Relaxed point defects in AlMg2Ge2P5 (C2221)

Each is one defect in a periodic cell, named by the atoms that it adds and removes. Nearby atoms may have rearranged, and its site needn't be the most stable one. Unless it was free, the lattice is the bulk crystal's, which may come from another functional.

Mg in place of one Al atom (Al17Ge36Mg37P90, charge -1), relaxed in r2SCAN:
180
Lattice="13.419 8.4796 0 13.419 -8.4796 0 0 0 -17.1689" pbc="T T T"
Mg 9.357 -5.661 -17.149
Ge 17.465 -2.861 -17.134
P 16.08 -4.255 -15.89
P 2.683 -1.375 -15.875
P 16.131 1.457 -15.898
P 5.423 1.299 -15.794
P 18.848 4.129 -15.793
P 13.39 -6.908 -15.743
P 18.771 -1.62 -15.705
P 7.996 -1.524 -15.684
P 13.434 -1.23 -15.741
P 7.997 4.125 -15.681
P 13.408 4.435 -15.734
P 10.743 -4.203 -15.59
P 24.115 -1.379 -15.577
P 10.734 1.441 -15.596
P 21.447 1.356 -15.61
Ge 12.048 -5.655 -14.299
Mg 17.471 -5.651 -14.306
Al 20.151 -2.856 -14.287
Ge 9.373 -2.821 -14.308
Mg 14.747 -2.826 -14.314
Mg 1.298 0.006 -14.305
Al 6.756 -0.001 -14.309
Ge 12.058 0 -14.312
Mg 17.473 -0.003 -14.311
Ge 22.782 0.039 -14.277
Ge 9.367 2.827 -14.313
Mg 14.738 2.83 -14.325
Al 20.203 2.841 -14.289
Ge 12.028 5.663 -14.307
Mg 17.474 5.65 -14.319
P 10.733 -1.433 -13.021
P 24.181 1.386 -12.982
P 10.722 4.21 -13.016
P 13.427 -4.412 -12.881
P 8 -4.1 -12.912
P 21.404 -1.303 -12.928
P 13.429 1.239 -12.882
P 7.994 1.523 -12.933
P 13.416 6.885 -12.876
P 18.844 -4.158 -12.785
P 5.42 -1.299 -12.821
P 18.841 1.535 -12.817
P 16.107 -1.43 -12.723
P 2.686 1.389 -12.73
P 16.113 4.213 -12.735
Mg 12.111 -2.827 -11.452
Mg 9.366 0 -11.451
Al 20.077 -0.002 -11.45
Mg 12.107 2.822 -11.454
Ge 14.785 5.646 -11.453
Mg 9.357 5.656 -11.452
Mg 9.368 -5.653 -11.448
Ge 14.787 -5.648 -11.444
Al 6.661 -2.815 -11.439
Ge 17.469 -2.828 -11.442
Ge 4.047 -0.001 -11.448
Ge 14.785 0 -11.438
Mg 25.55 -0.005 -11.426
Al 6.662 2.81 -11.429
Ge 17.471 2.826 -11.443
P 16.105 -4.212 -10.155
P 2.688 -1.391 -10.165
P 16.105 1.445 -10.153
P 18.84 -1.525 -10.066
P 5.417 1.293 -10.063
P 18.842 4.134 -10.066
P 13.429 -6.882 -10.001
P 7.995 -1.518 -9.955
P 13.407 -1.233 -10.013
P 21.411 1.301 -9.959
P 7.997 4.122 -9.957
P 13.412 4.414 -10.021
P 10.729 -4.211 -9.874
P 24.144 -1.391 -9.872
P 10.722 1.44 -9.875
Ge 12.046 -5.65 -8.582
Mg 17.466 -5.652 -8.585
Ge 9.368 -2.826 -8.587
Mg 14.72 -2.826 -8.587
Al 20.175 -2.828 -8.586
Mg 1.323 0.001 -8.585
Al 6.755 0.001 -8.585
Ge 12.038 -0.001 -8.585
Mg 17.467 0.001 -8.585
Ge 22.785 0 -8.585
Ge 9.368 2.826 -8.583
Mg 14.72 2.827 -8.584
Al 20.175 2.829 -8.585
Ge 12.046 5.649 -8.587
Mg 17.466 5.654 -8.584
P 10.721 -1.44 -7.295
P 24.143 1.391 -7.297
P 10.728 4.211 -7.295
P 7.997 -4.122 -7.213
P 21.411 -1.3 -7.211
P 13.407 1.234 -7.158
P 7.995 1.519 -7.214
P 13.43 6.884 -7.17
P 13.412 -4.412 -7.15
P 18.842 -4.132 -7.103
P 5.417 -1.291 -7.107
P 18.841 1.526 -7.104
P 16.105 -1.443 -7.016
P 2.687 1.393 -7.003
P 16.105 4.213 -7.015
Mg 9.356 -5.655 -5.718
Ge 14.785 -5.644 -5.717
Al 6.661 -2.809 -5.741
Mg 12.107 -2.82 -5.716
Ge 17.471 -2.825 -5.726
Ge 4.046 0.002 -5.721
Mg 9.366 0.001 -5.718
Ge 14.785 0.003 -5.733
Al 20.077 0.002 -5.719
Mg 25.551 0.006 -5.745
Al 6.661 2.816 -5.731
Mg 12.111 2.827 -5.719
Ge 17.47 2.829 -5.729
Mg 9.367 5.653 -5.722
Ge 14.786 5.651 -5.726
P 16.114 -4.212 -4.434
P 18.841 -1.533 -4.353
P 2.686 -1.388 -4.438
P 16.107 1.433 -4.447
P 18.844 4.159 -4.385
P 13.416 -6.884 -4.294
P 13.428 -1.237 -4.289
P 5.419 1.301 -4.348
P 8 4.101 -4.257
P 13.426 4.414 -4.29
P 10.723 -4.209 -4.154
P 7.994 -1.523 -4.238
P 24.181 -1.384 -4.189
P 21.404 1.305 -4.242
P 10.733 1.435 -4.149
Ge 12.029 -5.663 -2.862
Mg 17.474 -5.649 -2.851
Ge 9.367 -2.826 -2.858
Al 20.203 -2.839 -2.881
Mg 1.298 -0.004 -2.865
Al 6.756 0.001 -2.862
Ge 12.059 0.001 -2.858
Mg 17.473 0.005 -2.859
Ge 22.781 -0.038 -2.893
Ge 9.373 2.822 -2.861
Mg 14.747 2.828 -2.857
Al 20.151 2.858 -2.884
Ge 12.047 5.656 -2.871
Mg 17.471 5.652 -2.864
Mg 14.738 -2.828 -2.846
P 10.734 -1.44 -1.574
P 21.447 -1.356 -1.561
P 24.115 1.38 -1.594
P 10.742 4.205 -1.58
P 7.998 -4.124 -1.489
P 7.996 1.523 -1.485
P 18.772 1.622 -1.465
P 13.409 -4.432 -1.437
P 18.849 -4.126 -1.376
P 5.424 -1.298 -1.376
P 13.435 1.233 -1.429
P 13.39 6.909 -1.428
P 16.13 -1.454 -1.272
P 2.683 1.376 -1.294
P 16.08 4.257 -1.279
Ge 14.766 -5.679 -0.002
Al 6.661 -2.832 0.001
Mg 12.122 -2.825 0.001
Ge 4.047 0 0
Mg 9.37 0 -0.001
Ge 14.814 0.002 0
Mg 20.028 0.001 -0.001
Mg 25.475 0.001 -0.001
Al 6.661 2.832 -0.002
Mg 12.122 2.827 -0.003
Ge 17.465 2.863 -0.036
Mg 9.357 5.662 -0.021
Ge 14.766 5.682 0.001

Al in place of one Ge atom (Al19Ge35Mg36P90, charge -1), relaxed in r2SCAN:
180
Lattice="13.419 8.4796 0 13.419 -8.4796 0 0 0 -17.1689" pbc="T T T"
Mg 12.126 -2.8 -17.135
Ge 17.473 2.835 -17.141
P 16.121 -4.219 -15.883
P 2.695 -1.387 -15.882
P 16.126 1.464 -15.886
P 18.837 -1.536 -15.795
P 5.431 1.297 -15.792
P 18.868 4.145 -15.797
P 13.419 -6.887 -15.742
P 8.011 -1.517 -15.684
P 13.415 -1.225 -15.71
P 21.407 1.296 -15.685
P 8 4.12 -15.676
P 13.417 4.404 -15.741
P 10.716 -4.219 -15.596
P 24.144 -1.389 -15.594
P 10.747 1.439 -15.583
Ge 12.047 -5.651 -14.312
Mg 17.474 -5.651 -14.312
Ge 9.37 -2.826 -14.3
Mg 14.713 -2.818 -14.327
Al 20.172 -2.827 -14.315
Mg 1.31 0 -14.312
Al 6.764 -0.003 -14.308
Ge 12.053 -0.033 -14.298
Mg 17.458 0.027 -14.333
Ge 22.783 0 -14.311
Ge 9.379 2.818 -14.309
Mg 14.75 2.805 -14.318
Al 20.177 2.83 -14.309
Ge 12.054 5.645 -14.314
Mg 17.476 5.646 -14.311
P 10.701 -1.435 -12.996
P 24.146 1.386 -13.023
P 10.728 4.216 -13.019
P 13.42 -4.417 -12.877
P 7.993 -4.127 -12.93
P 21.411 -1.302 -12.934
P 13.413 1.234 -12.869
P 7.991 1.53 -12.932
P 13.42 6.886 -12.878
P 18.841 -4.123 -12.818
P 5.425 -1.301 -12.821
P 18.85 1.525 -12.818
P 16.112 -1.437 -12.742
P 2.691 1.387 -12.734
P 16.107 4.214 -12.731
Mg 9.365 -5.655 -11.45
Ge 14.788 0 -11.452
Mg 25.527 -0.001 -11.451
Mg 9.365 5.653 -11.452
Ge 14.785 -5.653 -11.448
Al 6.661 -2.829 -11.446
Mg 12.105 -2.823 -11.45
Ge 17.465 -2.818 -11.449
Ge 4.05 -0.002 -11.447
Mg 9.35 0.003 -11.439
Al 20.082 0.001 -11.447
Al 6.661 2.83 -11.448
Mg 12.11 2.825 -11.448
Ge 17.47 2.823 -11.448
Ge 14.792 5.653 -11.445
P 16.111 -4.215 -10.16
P 2.693 -1.386 -10.155
P 16.112 1.437 -10.158
P 18.846 -1.526 -10.07
P 5.423 1.301 -10.074
P 18.842 4.126 -10.07
P 13.417 -6.892 -10.015
P 7.987 -1.528 -9.953
P 13.419 -1.236 -10.013
P 21.417 1.299 -9.958
P 7.996 4.128 -9.959
P 13.418 4.419 -10.013
P 10.727 -4.217 -9.873
P 24.146 -1.388 -9.875
P 10.724 1.44 -9.872
Ge 12.047 -5.655 -8.584
Mg 17.473 -5.651 -8.585
Ge 9.368 -2.827 -8.586
Mg 14.732 -2.825 -8.584
Al 20.177 -2.826 -8.584
Mg 1.311 0 -8.584
Al 6.751 0 -8.585
Ge 12.047 0 -8.584
Mg 17.475 0.001 -8.583
Ge 22.79 0 -8.585
Ge 9.368 2.826 -8.583
Mg 14.733 2.826 -8.585
Al 20.177 2.827 -8.585
Ge 12.047 5.653 -8.584
Mg 17.474 5.652 -8.582
P 10.723 -1.44 -7.297
P 24.146 1.387 -7.294
P 10.725 4.216 -7.295
P 13.419 -4.419 -7.156
P 7.997 -4.128 -7.209
P 21.417 -1.299 -7.21
P 13.42 1.237 -7.156
P 7.987 1.527 -7.214
P 13.417 6.892 -7.154
P 18.841 -4.125 -7.098
P 5.424 -1.3 -7.094
P 18.847 1.528 -7.097
P 16.112 -1.436 -7.01
P 2.694 1.385 -7.012
P 16.111 4.216 -7.007
Mg 9.366 -5.654 -5.717
Ge 14.792 -5.654 -5.724
Al 6.661 -2.831 -5.72
Mg 12.111 -2.825 -5.721
Ge 17.469 -2.822 -5.719
Ge 4.051 0 -5.719
Mg 9.351 -0.004 -5.729
Ge 14.788 0.002 -5.716
Al 20.083 -0.001 -5.721
Mg 25.528 0.001 -5.718
Al 6.66 2.828 -5.723
Mg 12.105 2.823 -5.72
Ge 17.465 2.82 -5.718
Mg 9.366 5.655 -5.718
Ge 14.785 5.654 -5.72
P 16.108 -4.215 -4.438
P 18.85 -1.524 -4.35
P 2.692 -1.388 -4.433
P 16.112 1.438 -4.425
P 13.42 -6.887 -4.291
P 13.413 -1.233 -4.299
P 5.425 1.302 -4.347
P 18.842 4.125 -4.35
P 13.42 4.416 -4.291
P 7.991 -1.531 -4.236
P 21.412 1.302 -4.233
P 10.702 1.436 -4.173
P 7.993 4.127 -4.24
P 10.729 -4.216 -4.15
P 24.147 -1.386 -4.145
Ge 12.054 -5.646 -2.854
Mg 17.476 -5.645 -2.856
Ge 9.38 -2.817 -2.858
Mg 14.751 -2.805 -2.852
Al 20.177 -2.829 -2.861
Mg 1.31 0 -2.856
Al 6.766 0.004 -2.861
Ge 12.052 0.033 -2.87
Ge 22.784 0 -2.857
Ge 9.369 2.825 -2.869
Al 20.172 2.827 -2.853
Ge 12.047 5.648 -2.856
Mg 17.474 5.652 -2.855
Mg 17.458 -0.027 -2.836
Mg 14.713 2.818 -2.841
P 10.746 -1.437 -1.583
P 24.145 1.39 -1.574
P 10.714 4.218 -1.573
P 8.001 -4.12 -1.493
P 21.407 -1.297 -1.483
P 13.414 1.226 -1.458
P 8.011 1.516 -1.484
P 13.418 -4.404 -1.428
P 18.868 -4.143 -1.37
P 5.432 -1.297 -1.377
P 18.837 1.535 -1.372
P 13.418 6.887 -1.428
P 16.124 -1.463 -1.282
P 2.694 1.388 -1.286
P 16.12 4.22 -1.284
Mg 9.357 -5.654 0
Ge 14.792 -5.644 -0.001
Al 6.678 -2.818 0.002
Ge 17.472 -2.833 -0.028
Ge 4.056 -0.001 0
Mg 9.401 0.001 0.001
Al 14.795 0.001 0.001
Al 20.061 -0.001 0
Mg 25.526 0 0
Al 6.677 2.817 -0.001
Mg 12.124 2.801 -0.033
Ge 14.791 5.646 0.002
Mg 9.356 5.653 0
